Relaxed surfaces of Zr4O (R-3)

Miller indices refer to the conventional cell with roughly a = 5.7 Å, c = 31.1 Å. A slab's termination, or an adsorbate's site, needn't be the most stable one. Unless it was free, the lattice is the bulk crystal's, which may come from another functional.

A (11-26) slab with F added as an adsorbate (FO24Zr96), relaxed in r2SCAN with the first 61 atoms held:
121
Lattice="12.2543 0 0 -5.2147 18.8739 0 0 0 24.9266" pbc="T T F"
O 6.981 18.822 6.491
Zr 5.155 18.185 7.222
Zr 6.841 12.047 7.343
O -2.139 16.269 7.341
O 3.952 16.288 7.348
Zr 3.347 2.579 7.373
Zr 2.422 5.736 7.432
Zr 8.497 5.707 7.417
O 0.437 6.875 7.373
O 6.587 6.883 7.38
Zr 1.513 8.846 7.432
Zr 0.722 12 7.364
Zr -0.176 15.139 7.41
Zr -1.027 18.255 7.397
Zr 9.428 2.549 7.458
Zr 7.643 8.885 7.454
Zr 5.897 15.146 7.451
Zr -4.097 17.446 7.549
Zr 0.173 1.639 7.672
Zr 6.287 1.76 7.73
Zr -2.467 11.177 7.731
Zr 3.674 11.169 7.732
Zr 5.45 4.939 7.826
Zr -0.722 5.028 7.751
Zr 4.594 7.942 7.82
Zr -1.581 7.974 7.844
Zr 2.853 14.341 7.775
Zr -3.284 14.397 7.761
Zr 1.994 17.377 7.824
O 9.645 4.367 8.755
O 7.042 13.814 8.752
Zr 2.408 0.669 9.653
Zr 8.513 0.679 9.746
Zr 1.601 3.783 9.722
Zr 7.677 3.767 9.741
Zr -0.186 10.132 9.746
Zr -1.031 13.226 9.735
Zr 5.082 13.182 9.742
Zr 4.228 16.406 9.737
Zr 0.726 6.926 9.785
Zr 6.855 7.005 9.765
Zr 5.924 10.087 9.791
Zr -1.881 16.376 9.753
O 0.441 1.823 9.902
O -2.176 11.241 9.949
O 6.558 1.799 9.96
O 3.957 11.226 9.964
Zr 10.771 2.99 10.14
Zr 2 12.382 10.144
Zr 8.146 12.418 10.118
Zr 4.601 2.947 10.151
Zr 9.87 6.06 10.221
Zr 2.834 9.266 10.193
Zr 8.961 9.311 10.241
Zr 1.132 15.523 10.213
Zr 7.278 15.53 10.205
Zr 0.228 18.718 10.186
Zr 6.341 18.741 10.155
Zr 3.729 6.114 10.254
O 4.439 18.155 11.168
O 7.033 8.715 11.259
Zr 0.709 1.874 12.174
Zr 6.819 1.926 12.224
Zr -1.006 8.156 12.241
Zr -1.918 11.342 12.213
Zr 4.193 11.345 12.223
Zr -3.616 17.603 12.225
Zr 2.515 17.553 12.18
Zr 5.898 5.005 12.318
Zr -0.177 5.055 12.277
Zr 5.136 8.131 12.283
Zr -2.783 14.486 12.285
Zr 3.327 14.454 12.306
O 3.988 6.174 12.531
O 10.125 6.202 12.464
O 1.393 15.628 12.473
O 7.517 15.644 12.461
Zr 3.7 1.084 12.626
Zr 5.55 16.783 12.633
Zr 9.833 0.991 12.655
Zr 2.823 4.223 12.727
Zr 8.996 4.242 12.714
Zr 8.185 7.331 12.651
Zr 1.095 10.501 12.672
Zr 7.239 10.471 12.691
Zr 0.247 13.647 12.688
Zr 6.39 13.69 12.684
Zr -0.595 16.738 12.672
Zr 2.022 7.343 12.773
O 7.037 3.632 13.671
O 4.429 13.062 13.673
Zr 6.022 0.008 14.555
Zr 12.092 0.051 14.593
Zr 11.254 3.062 14.575
Zr 9.473 9.477 14.604
Zr 5.175 2.94 14.715
Zr 10.376 6.256 14.696
Zr 2.499 12.488 14.666
Zr 8.62 12.528 14.655
Zr 1.681 15.699 14.693
Zr 7.797 15.709 14.692
Zr 4.251 6.406 14.758
Zr 3.303 9.451 14.871
O 4.004 1.13 15.038
O 10.087 1.118 15.027
Zr 2.034 2.283 14.988
Zr 7.252 5.542 14.978
Zr 0.244 8.626 15.026
Zr -0.609 11.743 15.012
Zr 5.576 11.738 14.976
Zr -2.291 18.034 14.978
Zr 3.827 17.981 14.969
Zr 8.234 2.287 15.055
Zr 1.077 5.438 15.059
O 1.351 10.618 15.087
O 7.517 10.588 15.08
Zr 4.632 14.827 15.084
Zr -1.504 14.883 15.061
Zr 6.31 8.698 15.224
O 4.473 8.087 15.947
F 6.875 3.691 16.159
